Relaxed point defects in CaNbO3 (Pnma)

Each is one defect in a periodic cell, named by the atoms that it adds and removes. Nearby atoms may have rearranged, and its site needn't be the most stable one. Unless it was free, the lattice is the bulk crystal's, which may come from another functional.

One O vacancy (Ca16Nb16O47, net moment 1.3 μB), relaxed in r2SCAN:
79
Lattice="0 0 10.9941 -5.6491 7.874 5.4971 0 -15.748 -21.9882" pbc="T T T"
O -0.085 -13.792 -17.021
Ca -3.065 -9.892 -16.563
O -1.184 -12.206 -14.778
O -2.643 -9.843 -14.221
Nb -2.794 -11.806 -13.771
Ca -0.213 -9.943 -13.841
O -4.483 -8.311 -12.641
O -1.684 -11.461 -12.092
O -1.684 -8.193 -12.088
O -0.132 -13.781 -11.487
Ca -3.12 -9.855 -11.068
Nb -0.012 -11.817 -10.986
Nb -5.64 -7.877 -11.001
O -3.99 -7.513 -9.877
O -3.945 -4.315 -9.858
O -1.224 -12.215 -9.417
O -1.156 -7.521 -9.346
O -2.676 -9.838 -8.741
Ca -5.369 -5.869 -8.378
Nb -2.805 -11.806 -8.251
Ca -0.291 -9.752 -8.208
Nb -2.838 -7.876 -8.236
Nb -2.819 -3.96 -8.226
O -2.961 -5.919 -7.729
O -4.482 -8.267 -7.148
O -4.484 -3.6 -7.092
O -1.53 -11.412 -6.724
O -1.653 -8.253 -6.612
O -1.673 -3.594 -6.553
O -0.166 -5.893 -5.949
Nb -5.635 -7.881 -5.537
Nb -0.001 -7.874 -5.512
Ca -3.111 -1.984 -5.488
Nb -0.018 -3.933 -5.449
Ca -2.55 -5.798 -5.286
O -5.529 -1.97 -5.043
O -3.994 -7.532 -4.383
O -4.108 -4.311 -4.264
O -1.148 -7.558 -3.862
O -1.054 -4.284 -3.84
O -2.847 -1.972 -3.152
Ca -5.421 -6.008 -2.869
Nb -2.821 -7.865 -2.741
Ca -0.431 -2.122 -2.696
Nb -3.244 -3.894 -2.372
O -2.996 -5.927 -2.274
O -4.513 -0.225 -1.667
O -1.653 -0.32 -1.165
O -1.711 -3.563 -1.048
O -0.155 -5.897 -0.452
Nb -5.264 -3.933 -0.392
Nb -0.012 -7.872 -0.014
Ca -2.558 -5.899 0.042
Nb -0.014 -3.935 0.003
Ca -2.988 -1.827 0.051
O -5.357 -1.971 0.348
O -3.991 0.363 1.114
O -1.21 0.294 1.586
O -1.11 -4.266 1.708
O -2.709 -1.983 2.362
Ca -5.394 1.972 2.709
Ca -0.28 -2.009 2.801
Nb -2.838 0.005 2.775
O -2.955 1.981 3.229
O -4.524 -0.344 3.836
O -4.448 4.292 3.866
O -1.659 -0.344 4.388
Ca -2.412 2.073 5.571
O -5.521 5.912 5.948
O -3.976 0.357 6.564
O -3.956 3.618 6.595
O -1.19 0.338 7.112
Nb -2.844 0.017 8.221
Ca -5.367 1.98 8.221
O -2.995 1.983 8.703
O -4.486 4.286 9.357
Ca -2.55 1.979 11.025
O -5.519 5.899 11.477
O -3.953 3.595 12.076
